Relaxed structures: Ti2Mo2Ru

A uniaxial stress strained Ti2Mo2Ru along [100]. Positive strain is tensile. Indices refer to the conventional cell of the ordered crystal (I4/mmm). The atoms and the rest of the lattice relaxed, so that the only stress is the imposed one.

Ti2Mo2Ru (I4/mmm), relaxed in PBEsol (VASP):
{"group": "I4/mmm", "cell": {"a": 3.087, "c": 15.555}, "sites": [["Mo", "4e", 0, 0, 0.2025], ["Ru", "2a", 0, 0, 0], ["Ti", "4e", 0, 0, 0.4033]]}

Ti2Mo2Ru (I4/mmm), relaxed in mBEEF (VASP):
{"group": "I4/mmm", "cell": {"a": 3.096, "c": 15.628}, "sites": [["Mo", "4e", 0, 0, 0.2033], ["Ru", "2a", 0, 0, 0], ["Ti", "4e", 0, 0, 0.4032]]}

Ti2Mo2Ru (I4/mmm), relaxed in TPSS (VASP):
{"group": "I4/mmm", "cell": {"a": 3.106, "c": 15.652}, "sites": [["Mo", "4e", 0, 0, 0.2022], ["Ru", "2a", 0, 0, 0], ["Ti", "4e", 0, 0, 0.4033]]}

Ti2Mo2Ru (I4/mmm), -2.4% uniaxial strain along [100], relaxed in r2SCAN (VASP):
{"group": "Immm", "cell": {"a": 3.038, "b": 3.126, "c": 15.809}, "sites": [["Mo", "4i", 0, 0, 0.2028], ["Ru", "2a", 0, 0, 0], ["Ti", "4i", 0, 0, 0.4035]]}

Ti2Mo2Ru (I4/mmm), -2.4% uniaxial strain along [100], relaxed in PBEsol (VASP):
{"group": "Immm", "cell": {"a": 3.013, "b": 3.1, "c": 15.663}, "sites": [["Mo", "4i", 0, 0, 0.2023], ["Ru", "2a", 0, 0, 0], ["Ti", "4i", 0, 0, 0.4033]]}

Ti2Mo2Ru (I4/mmm), -1.2% uniaxial strain along [100], relaxed in r2SCAN (VASP):
{"group": "Immm", "cell": {"a": 3.075, "b": 3.119, "c": 15.757}, "sites": [["Mo", "4i", 0, 0, 0.2029], ["Ru", "2a", 0, 0, 0], ["Ti", "4i", 0, 0, 0.4035]]}

Ti2Mo2Ru (I4/mmm), -1.2% uniaxial strain along [100], relaxed in PBEsol (VASP):
{"group": "Immm", "cell": {"a": 3.05, "b": 3.093, "c": 15.608}, "sites": [["Mo", "4i", 0, 0, 0.2024], ["Ru", "2a", 0, 0, 0], ["Ti", "4i", 0, 0, 0.4033]]}

Ti2Mo2Ru (I4/mmm), -1.2% uniaxial strain along [100], relaxed in mBEEF (VASP):
{"group": "Immm", "cell": {"a": 3.059, "b": 3.102, "c": 15.68}, "sites": [["Mo", "4i", 0, 0, 0.2032], ["Ru", "2a", 0, 0, 0], ["Ti", "4i", 0, 0, 0.4033]]}

Ti2Mo2Ru (I4/mmm), +1.2% uniaxial strain along [100], relaxed in r2SCAN (VASP):
{"group": "Immm", "cell": {"a": 3.106, "b": 3.15, "c": 15.659}, "sites": [["Mo", "4i", 0, 0, 0.2031], ["Ru", "2a", 0, 0, 0], ["Ti", "4i", 0, 0, 0.4035]]}

Ti2Mo2Ru (I4/mmm), +1.2% uniaxial strain along [100], relaxed in PBEsol (VASP):
{"group": "Immm", "cell": {"a": 3.081, "b": 3.124, "c": 15.505}, "sites": [["Mo", "4i", 0, 0, 0.2025], ["Ru", "2a", 0, 0, 0], ["Ti", "4i", 0, 0, 0.4033]]}

Ti2Mo2Ru (I4/mmm), +2.4% uniaxial strain along [100], relaxed in r2SCAN (VASP):
{"group": "Immm", "cell": {"a": 3.099, "b": 3.187, "c": 15.614}, "sites": [["Mo", "4i", 0, 0, 0.2031], ["Ru", "2a", 0, 0, 0], ["Ti", "4i", 0, 0, 0.4035]]}

Ti2Mo2Ru (I4/mmm), +2.4% uniaxial strain along [100], relaxed in PBEsol (VASP):
{"group": "Immm", "cell": {"a": 3.074, "b": 3.161, "c": 15.458}, "sites": [["Mo", "4i", 0, 0, 0.2026], ["Ru", "2a", 0, 0, 0], ["Ti", "4i", 0, 0, 0.4033]]}

Ti2Mo2Ru (I4/mmm), +2.4% uniaxial strain along [100], relaxed in mBEEF (VASP):
{"group": "Immm", "cell": {"a": 3.082, "b": 3.17, "c": 15.533}, "sites": [["Mo", "4i", 0, 0, 0.2034], ["Ru", "2a", 0, 0, 0], ["Ti", "4i", 0, 0, 0.4032]]}

Ti2Mo2Ru (I4/mmm), +2.4% uniaxial strain along [100], relaxed in TPSS (VASP):
{"group": "Immm", "cell": {"a": 3.092, "b": 3.18, "c": 15.554}, "sites": [["Mo", "4i", 0, 0, 0.2024], ["Ru", "2a", 0, 0, 0], ["Ti", "4i", 0, 0, 0.4033]]}

Ti2Mo2Ru (I4/mmm), +2.4% uniaxial strain along [100], other dimensions held, relaxed in r2SCAN (VASP):
{"group": "Immm", "cell": {"a": 3.112, "b": 3.187, "c": 15.707}, "sites": [["Mo", "4i", 0, 0, 0.2033], ["Ru", "2a", 0, 0, 0], ["Ti", "4i", 0, 0, 0.4036]]}

Ti2Mo2Ru (I4/mmm), +2.4% uniaxial strain along [100], other dimensions held, relaxed in PBEsol (VASP):
{"group": "Immm", "cell": {"a": 3.087, "b": 3.161, "c": 15.555}, "sites": [["Mo", "4i", 0, 0, 0.2028], ["Ru", "2a", 0, 0, 0], ["Ti", "4i", 0, 0, 0.4034]]}

Ti2Mo2Ru (I4/mmm), +2.4% uniaxial strain along [100], other dimensions held, relaxed in mBEEF (VASP):
{"group": "Immm", "cell": {"a": 3.096, "b": 3.17, "c": 15.627}, "sites": [["Mo", "4i", 0, 0, 0.2036], ["Ru", "2a", 0, 0, 0], ["Ti", "4i", 0, 0, 0.4033]]}
